Relaxed surfaces of La5As4Se (Immm)

Miller indices refer to the conventional cell with roughly a = 4.4 Å, b = 6.2 Å, c = 21.8 Å. A slab's termination, or an adsorbate's site, needn't be the most stable one. Unless it was free, the lattice is the bulk crystal's, which may come from another functional.

A (010) slab with H added as an adsorbate (As24HLa30Se6), relaxed in r2SCAN with the first 40 atoms held:
61
Lattice="8.7428 0 0 0 21.8616 0 0 0 21.8162" pbc="T T F"
As 2.186 6.575 6.545
As 6.557 6.575 6.545
Se 2.186 10.931 6.509
Se 6.557 10.931 6.509
As 2.186 15.286 6.545
As 6.557 15.286 6.545
La 0 0 6.628
La 4.371 0 6.628
As 2.186 2.167 6.588
As 6.557 2.167 6.588
As 2.186 19.695 6.588
As 6.557 19.695 6.588
La 0 4.367 6.664
La 4.371 4.367 6.664
La 0 8.664 6.707
La 4.371 8.664 6.707
La 0 13.197 6.707
La 4.371 13.197 6.707
La 0 17.495 6.664
La 4.371 17.495 6.664
Se 0 0 9.658
Se 4.371 0 9.658
La 2.186 2.255 9.658
La 6.557 2.255 9.658
As 0 4.367 9.658
As 4.371 4.367 9.658
La 2.186 6.557 9.658
La 6.557 6.557 9.658
As 0 8.761 9.658
As 4.371 8.761 9.658
La 2.186 10.931 9.658
La 6.557 10.931 9.658
As 0 13.1 9.658
As 4.371 13.1 9.658
La 2.186 15.305 9.658
La 6.557 15.305 9.658
As 0 17.495 9.658
As 4.371 17.495 9.658
La 2.186 19.607 9.658
La 6.557 19.607 9.658
La 4.381 4.388 12.65
La 8.733 4.388 12.65
La 0 8.664 12.611
La 4.371 8.664 12.611
La -0.001 13.197 12.613
La 4.372 13.197 12.613
As 6.557 2.158 12.731
La 0.005 17.491 12.654
La 4.366 17.491 12.654
As 2.186 19.681 12.743
As 6.557 19.673 12.742
La 4.407 21.825 12.675
La 8.707 21.825 12.675
As 2.186 2.094 12.768
As 2.186 6.591 12.762
As 6.557 6.573 12.772
Se 2.186 10.929 12.807
Se 6.557 10.931 12.805
As 2.186 15.278 12.771
As 6.557 15.282 12.776
H 2.186 3.507 13.611

A (010) slab with H added as an adsorbate (As24HLa30Se6), relaxed in r2SCAN with the first 40 atoms held:
61
Lattice="8.7428 0 0 0 21.8616 0 0 0 21.8162" pbc="T T F"
As 2.186 6.575 6.545
As 6.557 6.575 6.545
Se 2.186 10.931 6.509
Se 6.557 10.931 6.509
As 2.186 15.286 6.545
As 6.557 15.286 6.545
La 0 0 6.628
La 4.371 0 6.628
As 2.186 2.167 6.588
As 6.557 2.167 6.588
As 2.186 19.695 6.588
As 6.557 19.695 6.588
La 0 4.367 6.664
La 4.371 4.367 6.664
La 0 8.664 6.707
La 4.371 8.664 6.707
La 0 13.197 6.707
La 4.371 13.197 6.707
La 0 17.495 6.664
La 4.371 17.495 6.664
Se 0 0 9.658
Se 4.371 0 9.658
La 2.186 2.255 9.658
La 6.557 2.255 9.658
As 0 4.367 9.658
As 4.371 4.367 9.658
La 2.186 6.557 9.658
La 6.557 6.557 9.658
As 0 8.761 9.658
As 4.371 8.761 9.658
La 2.186 10.931 9.658
La 6.557 10.931 9.658
As 0 13.1 9.658
As 4.371 13.1 9.658
La 2.186 15.305 9.658
La 6.557 15.305 9.658
As 0 17.495 9.658
As 4.371 17.495 9.658
La 2.186 19.607 9.658
La 6.557 19.607 9.658
La 4.372 8.635 12.612
Se 2.391 10.931 12.64
Se 6.352 10.931 12.64
La 4.371 13.226 12.612
La 0 0 12.687
La 4.371 0 12.689
As 2.188 2.174 12.727
As 6.555 2.174 12.727
La 0 4.396 12.666
La 4.371 4.381 12.656
La 0 8.877 12.749
La 0 12.984 12.749
La 0 17.465 12.666
La 4.371 17.48 12.656
As 2.188 19.687 12.727
As 6.555 19.687 12.727
As 2.157 6.597 12.768
As 6.586 6.597 12.768
As 2.157 15.264 12.768
As 6.586 15.264 12.768
H 0 10.931 13.94

A (010) slab with NH2 added as an adsorbate (As24H2La30NSe6), relaxed in r2SCAN with the first 40 atoms held:
63
Lattice="8.7428 0 0 0 21.8616 0 0 0 21.8162" pbc="T T F"
As 2.186 6.575 6.545
As 6.557 6.575 6.545
Se 2.186 10.931 6.509
Se 6.557 10.931 6.509
As 2.186 15.286 6.545
As 6.557 15.286 6.545
La 0 0 6.628
La 4.371 0 6.628
As 2.186 2.167 6.588
As 6.557 2.167 6.588
As 2.186 19.695 6.588
As 6.557 19.695 6.588
La 0 4.367 6.664
La 4.371 4.367 6.664
La 0 8.664 6.707
La 4.371 8.664 6.707
La 0 13.197 6.707
La 4.371 13.197 6.707
La 0 17.495 6.664
La 4.371 17.495 6.664
Se 0 0 9.658
Se 4.371 0 9.658
La 2.186 2.255 9.658
La 6.557 2.255 9.658
As 0 4.367 9.658
As 4.371 4.367 9.658
La 2.186 6.557 9.658
La 6.557 6.557 9.658
As 0 8.761 9.658
As 4.371 8.761 9.658
La 2.186 10.931 9.658
La 6.557 10.931 9.658
As 0 13.1 9.658
As 4.371 13.1 9.658
La 2.186 15.305 9.658
La 6.557 15.305 9.658
As 0 17.495 9.658
As 4.371 17.495 9.658
La 2.186 19.607 9.658
La 6.557 19.607 9.658
La 4.371 8.618 12.608
Se 2.412 10.931 12.625
Se 6.33 10.931 12.626
La 4.371 13.243 12.608
La 0 0 12.685
La 4.371 0 12.688
As 2.188 2.173 12.728
As 6.555 2.173 12.728
La 0 4.39 12.665
La 4.372 4.375 12.656
La 0 17.47 12.665
La 4.371 17.485 12.656
As 2.188 19.688 12.728
As 6.555 19.688 12.728
As 2.156 6.595 12.779
As 6.588 6.595 12.779
La 0 8.872 12.803
La 0 12.987 12.803
As 2.155 15.266 12.779
As 6.588 15.266 12.779
N 0 10.926 14.407
H 0.817 10.928 15.016
H 7.926 10.928 15.017

A (010) slab with NH2 added as an adsorbate (As24H2La30NSe6), relaxed in r2SCAN with the first 40 atoms held:
63
Lattice="8.7428 0 0 0 21.8616 0 0 0 21.8162" pbc="T T F"
As 2.186 6.575 6.545
As 6.557 6.575 6.545
Se 2.186 10.931 6.509
Se 6.557 10.931 6.509
As 2.186 15.286 6.545
As 6.557 15.286 6.545
La 0 0 6.628
La 4.371 0 6.628
As 2.186 2.167 6.588
As 6.557 2.167 6.588
As 2.186 19.695 6.588
As 6.557 19.695 6.588
La 0 4.367 6.664
La 4.371 4.367 6.664
La 0 8.664 6.707
La 4.371 8.664 6.707
La 0 13.197 6.707
La 4.371 13.197 6.707
La 0 17.495 6.664
La 4.371 17.495 6.664
Se 0 0 9.658
Se 4.371 0 9.658
La 2.186 2.255 9.658
La 6.557 2.255 9.658
As 0 4.367 9.658
As 4.371 4.367 9.658
La 2.186 6.557 9.658
La 6.557 6.557 9.658
As 0 8.761 9.658
As 4.371 8.761 9.658
La 2.186 10.931 9.658
La 6.557 10.931 9.658
As 0 13.1 9.658
As 4.371 13.1 9.658
La 2.186 15.305 9.658
La 6.557 15.305 9.658
As 0 17.495 9.658
As 4.371 17.495 9.658
La 2.186 19.607 9.658
La 6.557 19.607 9.658
La 4.375 8.634 12.633
La 0.006 13.197 12.624
La 4.372 13.213 12.615
As 2.177 2.15 12.72
As 6.561 2.149 12.72
La 4.369 4.343 12.666
La 8.736 4.357 12.665
As 6.504 6.509 12.726
Se 2.245 10.968 12.739
La 0.001 17.496 12.653
La 4.372 17.497 12.653
As 2.187 19.691 12.729
As 6.555 19.691 12.729
La 4.37 21.849 12.688
La 8.742 21.85 12.688
As 2.221 6.53 12.758
Se 6.513 10.965 12.762
As 2.181 15.291 12.771
As 6.566 15.291 12.771
La 8.741 8.676 13.014
N 8.618 9.065 15.243
H 7.985 9.651 15.776
H 0.487 8.619 15.92
